Monoclinic Sr4MgZnSb2As2 from first principles

Sr4MgZnSb2As2 was built from Sr2MgSb2 (Cmc21; itself a constructed crystal) by replacing 50% of the Mg by Zn in an ordered pattern, then replacing 50% of the Sb by As in an ordered pattern.

How was it computed?
HSE06: hybrid DFT (VASP), gave the structure
r2SCAN: meta-GGA DFT (VASP), relaxed for itself
MACE-MPA-0+D3(BJ): machine-learned potential, relaxed for itself

Computing times, on virtual CPUs of a shared Intel Xeon server
Method | k-points | One run
HSE06 (VASP) | 3×2×3 | not given
r2SCAN (VASP) | 5×3×5 | not given
GLLB-SC (GPAW) | 5×3×5 | 4.8 min on 2 CPUs
rMGGAC (VASP) | 5×3×5 | not given
M06-SX (VASP) | 3×2×3 | not given
MACE-MPA-0+D3(BJ) | n/a | under 1 s on 1 CPU
One run is the wall time to compute the 10-atom cell from scratch, at fixed geometry with those k-points, plus any analysis of its bands, orbitals and charges, which differs between methods. Semilocal runs correct the energies, forces and stresses of HSE06 (VASP) for a coarse k-mesh, and a single run's time leaves them out.

Spin-orbit coupling is left out of the properties listed below, though the crystal holds Sb. The HSE06 k-mesh is coarse, which can put its gap about 0.1 eV off.

What does the calculation predict?
Property | Method and value
Band gap (eV) | HSE06 gives 1.04, r2SCAN gives 0.76
Formation energy (eV/atom) | HSE06 gives −1.076, r2SCAN gives −1.131, MACE-MPA-0+D3(BJ) gives −0.931
Volume per atom (Å³) | HSE06 gives 30.63, r2SCAN gives 30.68, MACE-MPA-0+D3(BJ) gives 29.38
Bulk modulus (GPa) | MACE-MPA-0+D3(BJ) gives 41

In HSE06 the gap is direct; the valence edge is mainly Sb p. Local-orbital LDA in the program GPAW disagrees on the band gap, giving 0.29 eV. PBEsol in the program VASP disagrees on the band gap, giving 0.42 eV.

What is known of its stability?
At 0 K, MACE-MPA-0+D3(BJ) finds no imaginary vibration in a supercell of 80 atoms.

Where are the atoms?
The crystal is monoclinic (Cm). Its primitive cell in fractional coordinates:
a, b, c = 4.52, 8.024, 8.744 Å; α, β, γ = 91.12°, 75.02°, 90°
Zn 0.4066 0.6482 0.1869
Mg 0.5958 0.1515 0.8085
Sr 0.0344 0.4964 0.9312
Sr 0.9603 0.9928 0.0794
Sr 0.2155 0.8508 0.5691
Sr 0.7848 0.3584 0.4304
As 0.1688 0.229 0.6623
As 0.8356 0.7268 0.3287
Sb 0.4309 0.2943 0.1381
Sb 0.5673 0.7875 0.8653